Relaxed crystal structures

Ag2Zn7 (Cmcm), relaxed in r2SCAN:
{"group": "Cmcm", "cell": {"a": 8.423, "b": 4.831, "c": 13.016}, "sites": [["Ag", "8f", 0, 0.1768, 0.0884], ["Zn", "4c", 0, 0.8162, 0.25], ["Zn", "8g", 0.1781, 0.3479, 0.25], ["Zn", "16h", 0.1688, 0.3305, 0.5833]]}

LiAgZn6 (Pmm2), relaxed in r2SCAN:
{"group": "Pmm2", "cell": {"a": 4.335, "b": 5.534, "c": 4.79}, "sites": [["Li", "1a", 0, 0, 0], ["Ag", "1d", 0.5, 0.5, 0.312], ["Zn", "1b", 0, 0.5, 0.9638], ["Zn", "1c", 0.5, 0, 0.33], ["Zn", "2g", 0, 0.2416, 0.4985], ["Zn", "2h", 0.5, 0.2433, 0.8256]]}

Na2Ag2Zn15 (R-3m), relaxed in r2SCAN:
{"group": "R-3m", "cell": {"a": 9.005, "c": 12.92}, "sites": [["Na", "6c", 0, 0, 0.3446], ["Ag", "6c", 0, 0, 0.1082], ["Zn", "9d", 0.5, 0, 0.5], ["Zn", "18f", 0.3015, 0, 0], ["Zn", "18h", 0.1634, 0.8366, 0.4877]]}

ScAg3Zn8 (P3m1), relaxed in r2SCAN:
{"group": "P3m1", "cell": {"a": 5.033, "c": 8.436}, "sites": [["Sc", "1a", 0, 0, 0], ["Ag", "1a", 0, 0, 0.3661], ["Ag", "1b", "1/3", "2/3", 0.4996], ["Ag", "1b", "1/3", "2/3", 0.8793], ["Zn", "1c", "2/3", "1/3", 0.4436], ["Zn", "1c", "2/3", "1/3", 0.9401], ["Zn", "3d", 0.4978, 0.5022, 0.1949], ["Zn", "3d", 0.8367, 0.1633, 0.6886]]}

ScAg3Zn8 (Pm-3m), relaxed in r2SCAN:
{"group": "Pm-3m", "cell": {"a": 8.335}, "sites": [["Sc", "3d", 0.5, 0, 0], ["Ag", "1b", 0.5, 0.5, 0.5], ["Ag", "8g", 0.1668, 0.1668, 0.1668], ["Zn", "12i", 0, 0.3509, 0.3509], ["Zn", "12j", 0.5, 0.2653, 0.2653]]}

ScAg3Zn8 (P3m1), relaxed in LDA:
{"group": "P3m1", "cell": {"a": 4.924, "c": 8.26}, "sites": [["Sc", "1a", 0, 0, 0], ["Ag", "1a", 0, 0, 0.3658], ["Ag", "1b", "1/3", "2/3", 0.4999], ["Ag", "1b", "1/3", "2/3", 0.8808], ["Zn", "1c", "2/3", "1/3", 0.4439], ["Zn", "1c", "2/3", "1/3", 0.9397], ["Zn", "3d", 0.4977, 0.5023, 0.195], ["Zn", "3d", 0.8368, 0.1632, 0.6884]]}

La2Ag2Zn15 (R-3m), relaxed in r2SCAN:
{"group": "R-3m", "cell": {"a": 9.089, "c": 13.26}, "sites": [["La", "6c", 0, 0, 0.3415], ["Ag", "6c", 0, 0, 0.1053], ["Zn", "9d", 0.5, 0, 0.5], ["Zn", "18f", 0.2898, 0, 0], ["Zn", "18h", 0.1638, 0.8362, 0.4891]]}

Sc2Ag2Zn15 (R-3m), relaxed in r2SCAN:
{"group": "R-3m", "cell": {"a": 8.833, "c": 12.863}, "sites": [["Sc", "6c", 0, 0, 0.3431], ["Ag", "6c", 0, 0, 0.1085], ["Zn", "9d", 0.5, 0, 0.5], ["Zn", "18f", 0.3035, 0, 0], ["Zn", "18h", 0.1604, 0.8396, 0.4866]]}

K2Ag2Zn15 (R-3m), relaxed in r2SCAN:
{"group": "R-3m", "cell": {"a": 9.255, "c": 13.04}, "sites": [["K", "6c", 0, 0, 0.3491], ["Ag", "6c", 0, 0, 0.1072], ["Zn", "9d", 0.5, 0, 0.5], ["Zn", "18f", 0.2923, 0, 0], ["Zn", "18h", 0.1684, 0.8316, 0.4877]]}

AgZn2Al2 (R-3m), relaxed in r2SCAN:
{"group": "R-3m", "cell": {"a": 2.862, "c": 32.925}, "sites": [["Ag", "3a", 0, 0, 0], ["Zn", "6c", 0, 0, 0.4], ["Al", "6c", 0, 0, 0.1321]]}

ScAgZn4 (F-43m), relaxed in r2SCAN:
{"group": "F-43m", "cell": {"a": 7.244}, "sites": [["Sc", "4a", 0, 0, 0], ["Ag", "4c", 0.25, 0.25, 0.25], ["Zn", "16e", 0.6255, 0.6255, 0.6255]]}
